Relaxed structures: In0.75Ga0.25As0.4375P0.5625/In0.75Ga0.25As0.6875P0.3125 on InP(001)

Each layer is strained to the substrate's lattice, and an alloy is one quasirandom cell.

A superlattice of the two layers (As29Ga11In37P19), relaxed in r2SCAN:
96
Lattice="8.3226 0 0 0 8.3226 0 0 0 35.3287" pbc="T T T"
In 4.188 4.186 0.834
In 8.296 4.203 0.79
In 0.023 8.285 0.807
In 4.139 8.297 0.856
P 6.252 4.254 2.306
As 2.071 4.234 2.353
As 2.058 8.242 2.432
As 6.265 8.234 2.375
Ga 6.223 6.165 3.715
In 6.271 2.156 3.76
Ga 2.106 6.206 3.788
In 2.044 2.107 3.882
P 4.186 6.212 5.006
As 8.304 6.128 5.118
P 4.202 2.089 5.207
P 8.271 2.196 5.331
In 4.237 8.257 6.538
In 4.184 4.207 6.586
In 8.252 8.303 6.61
Ga 8.293 4.176 6.65
P 1.996 4.17 7.927
As 2.105 0.003 8.03
P 6.319 4.262 8.022
P 6.221 8.215 8.124
In 6.227 2.107 9.443
Ga 6.222 6.21 9.411
In 2.103 2.164 9.492
In 2.105 6.17 9.473
P 4.289 6.193 10.8
P 4.184 2.123 10.949
As 8.205 6.208 10.856
As 8.307 2.118 11.023
In 4.205 8.272 12.286
In 4.245 4.212 12.403
In 8.298 8.26 12.438
In 8.248 4.233 12.555
As 2.133 8.21 13.881
As 2.138 4.272 13.954
P 6.187 4.262 14.042
As 6.203 8.235 13.967
In 2.113 2.052 15.358
In 6.214 2.104 15.413
Ga 6.161 6.227 15.379
Ga 2.167 6.269 15.364
As 0.015 6.238 16.632
P 4.152 6.331 16.733
P 0.022 2.093 16.788
P 4.144 1.985 16.876
Ga 4.155 8.296 18.139
In 0.014 0.002 18.208
In 0.064 4.167 18.24
In 4.115 4.189 18.177
As 2.212 8.316 19.649
As 6.119 8.307 19.605
P 2.118 4.16 19.728
As 6.223 4.171 19.687
In 2.159 2.107 21.225
In 6.178 2.059 21.192
In 2.154 6.211 21.205
In 6.176 6.261 21.215
As 8.307 2.093 22.682
As 0.001 6.237 22.659
As 4.197 2.096 22.892
As 4.168 6.229 22.876
Ga 4.179 8.316 24.207
In 8.297 8.31 24.199
Ga 4.223 4.173 24.263
In 8.244 4.184 24.255
As 2.177 0.011 25.589
As 2.184 4.152 25.615
P 6.113 4.256 25.715
As 6.135 8.236 25.686
In 6.18 2.114 27.136
Ga 6.125 6.214 27.107
In 2.171 6.257 27.136
In 2.138 2.066 27.169
As 8.21 6.223 28.438
P 8.316 2.1 28.52
P 4.259 6.321 28.612
P 4.168 1.997 28.688
In 8.295 0.022 29.964
In 0.016 4.14 30.021
In 4.153 4.172 30.039
Ga 4.196 8.312 29.969
As 2.18 8.315 31.393
As 6.146 0.018 31.453
P 2.08 4.158 31.5
As 6.249 4.142 31.567
In 2.106 2.093 32.99
In 2.104 6.222 32.966
In 6.219 6.275 33.034
In 6.222 2.046 33.095
As 0.02 6.258 34.522
As 0.029 2.069 34.597
As 4.135 2.075 34.642
As 4.141 6.246 34.584
